Relaxed structures: P6/mmm TiB2(0001) on P63/mmc ZrNi3(0001)

3 cells of TiB2(0001) on 1 of ZrNi3(0001), with [01-10] along [11-20]; the film is strained by +0.1% and +0.1% in the plane and +0.1% along its normal. The learned potential PET-MAD placed the film on the substrate, for up to three pairs of terminations. DFT then relaxed up to 6 Å on each side of the interface, with the rest of the substrate held and the rest of the film rigid, and the same atoms of each slab alone.

The interface (24 B, 18 Ni, 12 Ti and 6 Zr atoms), relaxed in r2SCAN+rVV10:
60
Lattice="5.2483 0 0 -2.6241 4.5451 0 0 0 38.4" pbc="T T F"
Ni 1.296 0.746 7.401
Ni 3.952 0.751 7.4
Zr 0.002 3.032 7.353
Ni 2.624 3.05 7.402
Ni 0.001 1.429 9.458
Zr 2.624 1.516 9.477
Ni -1.388 3.832 9.459
Ni 1.388 3.833 9.46
Ni 1.217 0.703 11.598
Ni 4.031 0.704 11.597
Zr 0 3.03 11.585
Ni 2.624 3.141 11.598
Ni 0 1.409 13.718
Zr 2.625 1.516 13.711
Ni -1.405 3.842 13.718
Ni 1.405 3.841 13.718
Zr -0.001 3.032 15.805
Ni 1.223 0.708 15.859
Ni 4.027 0.706 15.859
Ni 2.624 3.134 15.859
Ni 0.001 1.441 17.927
Ni -1.375 3.826 17.93
Ni 1.378 3.826 17.927
Zr 2.626 1.516 18.027
B -0.862 1.517 19.881
B 0.869 1.517 19.879
B -1.739 3.037 19.882
B 1.747 3.037 19.879
B -0.873 4.536 19.883
B 0.882 4.535 19.88
Ti 2.629 1.515 21.43
Ti 0.003 3.031 21.485
Ti -2.619 4.545 21.48
B 1.754 0.001 23.066
B 3.502 0.001 23.066
B -0.872 1.515 23.066
B 0.88 1.515 23.067
B -1.746 3.029 23.066
B 1.754 3.029 23.067
Ti 0.004 0 24.666
Ti 2.628 1.515 24.666
Ti 0.004 3.03 24.666
B 1.753 0 26.277
B 3.503 0 26.277
B -0.871 1.515 26.277
B 0.879 1.515 26.277
B -1.746 3.03 26.277
B 1.753 3.03 26.277
Ti 0.003 0 27.869
Ti 2.627 1.515 27.869
Ti 0.003 3.03 27.869
B -0.873 1.514 29.497
B 0.876 1.514 29.496
B -1.748 3.029 29.496
B 1.751 3.029 29.497
B -0.873 4.544 29.497
B 0.876 4.544 29.496
Ti 2.625 1.514 31.067
Ti 0.001 3.029 31.067
Ti -2.623 4.544 31.067

The strained slab of P6/mmm TiB2(0001) alone (24 B and 12 Ti atoms), relaxed in r2SCAN+rVV10:
36
Lattice="5.2483 0 0 -2.6241 4.5451 0 0 0 25.6" pbc="T T F"
B 3.504 0.007 7.214
B 0.88 1.522 7.214
B 4.374 1.513 7.214
B -1.744 3.037 7.214
B 1.75 3.028 7.214
B -0.874 4.543 7.214
Ti 0.003 0.002 8.71
Ti 2.627 1.518 8.71
Ti 0.003 3.033 8.709
B 1.753 0.003 10.356
B 3.501 0.002 10.356
B -0.872 1.518 10.356
B 0.877 1.517 10.356
B -1.747 3.032 10.356
B 1.753 3.033 10.356
Ti 0.003 0.003 11.966
Ti 2.627 1.518 11.966
Ti 0.003 3.033 11.966
B 1.752 0.003 13.576
B 3.502 0.003 13.576
B -0.872 1.518 13.576
B 0.878 1.518 13.576
B -1.746 3.033 13.576
B 1.752 3.033 13.576
Ti 0.002 0.002 15.169
Ti 2.626 1.517 15.169
Ti 0.002 3.032 15.169
B 1.75 0.002 16.797
B 3.499 0.002 16.796
B -0.874 1.516 16.797
B 0.875 1.517 16.796
B -1.749 3.032 16.796
B 1.75 3.032 16.797
Ti 0 0.001 18.366
Ti 2.624 1.516 18.366
Ti 0 3.031 18.366

The interface (24 B, 18 Ni, 12 Ti and 6 Zr atoms), relaxed in r2SCAN+rVV10:
60
Lattice="5.2483 0 0 -2.6241 4.5451 0 0 0 38.4" pbc="T T F"
Ni 1.296 0.746 7.236
Ni 3.952 0.751 7.235
Zr 0.002 3.032 7.188
Ni 2.624 3.05 7.237
Ni 0.001 1.429 9.293
Zr 2.624 1.516 9.313
Ni -1.388 3.832 9.295
Ni 1.388 3.833 9.295
Ni 1.217 0.703 11.433
Ni 4.031 0.704 11.432
Zr 0 3.03 11.42
Ni 2.624 3.141 11.434
Zr 2.619 1.519 13.527
Ni -0.002 1.426 13.56
Ni -1.396 3.839 13.562
Ni 1.397 3.844 13.563
Ni 1.182 0.694 15.691
Ni 4.031 0.727 15.665
Zr 0.015 3.05 15.7
Ni 2.632 3.149 15.665
Zr 2.529 1.484 17.613
Ni -1.346 3.735 17.95
Ni 1.465 3.906 17.868
Ni -0.065 1.524 17.959
Ti 0.752 0.366 20.115
Ti 0.736 3.387 20.08
Ti 3.456 1.92 20.18
B 2.521 0.376 21.672
B 4.266 0.371 21.678
B -0.099 1.89 21.689
B 1.646 1.892 21.672
B -0.978 3.413 21.688
B 2.514 3.408 21.677
Ti 0.77 0.377 23.299
Ti 3.391 1.89 23.292
Ti 0.769 3.407 23.297
B 2.519 0.377 24.901
B 4.268 0.377 24.901
B -0.106 1.892 24.901
B 1.644 1.892 24.901
B -0.98 3.407 24.901
B 2.519 3.407 24.901
Ti 0.769 0.377 26.512
Ti 3.393 1.892 26.512
Ti 0.769 3.407 26.512
B 2.518 0.376 28.113
B 4.268 0.376 28.112
B -0.106 1.891 28.113
B 1.644 1.891 28.112
B -0.981 3.406 28.112
B 2.518 3.406 28.113
Ti 0.767 0.374 29.749
Ti 3.392 1.889 29.749
Ti 0.767 3.404 29.749
B 2.516 0.375 31.244
B 4.266 0.374 31.242
B -0.108 1.89 31.244
B 1.642 1.889 31.242
B -0.982 3.404 31.242
B 2.516 3.405 31.244

The strained slab of P6/mmm TiB2(0001) alone (24 B and 12 Ti atoms), relaxed in r2SCAN+rVV10:
36
Lattice="5.2483 0 0 -2.6241 4.5451 0 0 0 25.6" pbc="T T F"
Ti 0.773 0.406 7.27
Ti 3.397 1.922 7.27
Ti 0.773 3.437 7.27
B 2.522 0.406 8.8
B 4.271 0.407 8.8
B -0.102 1.921 8.8
B 1.647 1.922 8.8
B -0.977 3.437 8.8
B 2.522 3.437 8.8
Ti 0.773 0.406 10.418
Ti 3.397 1.922 10.418
Ti 0.773 3.437 10.418
B 2.522 0.406 12.024
B 4.271 0.406 12.024
B -0.102 1.921 12.024
B 1.647 1.921 12.024
B -0.977 3.437 12.024
B 2.522 3.437 12.024
Ti 0.773 0.406 13.635
Ti 3.397 1.921 13.635
Ti 0.773 3.437 13.635
B 2.522 0.406 15.235
B 4.271 0.406 15.235
B -0.102 1.921 15.235
B 1.647 1.921 15.235
B -0.977 3.436 15.235
B 2.522 3.436 15.235
Ti 0.771 0.404 16.872
Ti 3.395 1.919 16.872
Ti 0.771 3.434 16.872
B 2.52 0.405 18.367
B 4.269 0.403 18.365
B -0.104 1.92 18.367
B 1.645 1.918 18.365
B -0.979 3.433 18.365
B 2.52 3.435 18.367
